Relaxed structures: Ba2TaAs3

The outermost plane of As on both faces of a (100) film of Ba2TaAs3 was replaced by P, Sb or Bi. The film has 24 atoms in its cell. They relaxed, at the in-plane lattice that an earlier step gave it.

A (100) film of Ba2TaAs3, about 13 Å thick (on the ordered crystal's own axes), relaxed in PBEsol:
24
Lattice="5.6841 0 0 0 9.0432 0 0 0 23.4622" pbc="T T F"
As 0 0 6.49
As 2.842 0 6.49
Ba 1.421 2.807 6.741
Ba 4.263 6.236 6.741
As 4.263 3.249 8.413
As 1.421 5.794 8.413
Ta 4.263 0.766 8.517
Ta 1.421 8.277 8.517
Ba 1.421 3 10.395
Ba 4.263 6.044 10.395
As 0 0 10.54
As 2.842 0 10.54
As 0 4.522 12.922
As 2.842 4.522 12.922
Ba 4.263 1.522 13.067
Ba 1.421 7.521 13.067
Ta 1.421 3.756 14.945
Ta 4.263 5.288 14.945
As 1.421 1.273 15.049
As 4.263 7.77 15.049
Ba 4.263 1.715 16.721
Ba 1.421 7.328 16.721
As 0 4.522 16.972
As 2.842 4.522 16.972

A (100) film of Ba2TaAs3, about 13 Å thick (on the ordered crystal's own axes), with P for the outermost As, relaxed in PBEsol:
24
Lattice="5.6841 0 0 0 9.0432 0 0 0 23.4802" pbc="T T F"
P 0 0 6.655
P 2.842 0 6.655
Ba 1.421 2.733 6.719
Ba 4.263 6.31 6.719
As 4.263 3.252 8.386
As 1.421 5.791 8.386
Ta 4.263 0.767 8.529
Ta 1.421 8.276 8.529
Ba 1.421 3.008 10.383
Ba 4.263 6.035 10.383
As 0 0 10.565
As 2.842 0 10.565
As 0 4.522 12.915
As 2.842 4.522 12.915
Ba 4.263 1.513 13.097
Ba 1.421 7.53 13.097
Ta 1.421 3.754 14.951
Ta 4.263 5.289 14.951
As 1.421 1.27 15.094
As 4.263 7.774 15.094
Ba 4.263 1.788 16.761
P 0 4.522 16.826
P 2.842 4.522 16.826
Ba 1.421 7.255 16.761

A (100) film of Ba2TaAs3, about 13 Å thick (on the ordered crystal's own axes), with Sb for the outermost As, relaxed in PBEsol:
24
Lattice="5.6841 0 0 0 9.0432 0 0 0 23.4802" pbc="T T F"
Sb 0 0 6.165
Sb 2.842 0 6.165
Ba 1.421 2.942 6.8
Ba 4.263 6.101 6.8
Ta 4.263 0.737 8.51
As 4.263 3.21 8.46
As 1.421 5.833 8.46
Ta 1.421 8.306 8.51
Ba 1.421 2.979 10.398
Ba 4.263 6.064 10.398
As 0 0 10.552
As 2.842 0 10.552
As 0 4.522 12.928
As 2.842 4.522 12.928
Ba 4.263 1.542 13.082
Ba 1.421 7.501 13.082
As 1.421 1.312 15.021
Ta 1.421 3.785 14.97
Ta 4.263 5.259 14.97
As 4.263 7.731 15.021
Ba 4.263 1.579 16.68
Ba 1.421 7.464 16.68
Sb 0 4.522 17.315
Sb 2.842 4.522 17.315

A (100) film of Ba2TaAs3, about 13 Å thick (on the ordered crystal's own axes), with Bi for the outermost As, relaxed in PBEsol:
24
Lattice="5.6841 0 0 0 9.0432 0 0 0 23.4802" pbc="T T F"
Bi 0 0 6.007
Bi 2.842 0 6.007
Ba 1.421 2.975 6.838
Ba 4.263 6.068 6.838
Ta 4.263 0.709 8.496
As 4.263 3.183 8.468
As 1.421 5.86 8.468
Ta 1.421 8.334 8.496
Ba 1.421 2.972 10.397
Ba 4.263 6.071 10.397
As 0 0 10.555
As 2.842 0 10.555
As 0 4.522 12.925
As 2.842 4.522 12.925
Ba 4.263 1.55 13.084
Ba 1.421 7.493 13.084
As 1.421 1.339 15.012
Ta 1.421 3.813 14.984
Ta 4.263 5.231 14.984
As 4.263 7.705 15.012
Ba 4.263 1.546 16.642
Ba 1.421 7.497 16.642
Bi 0 4.522 17.473
Bi 2.842 4.522 17.473
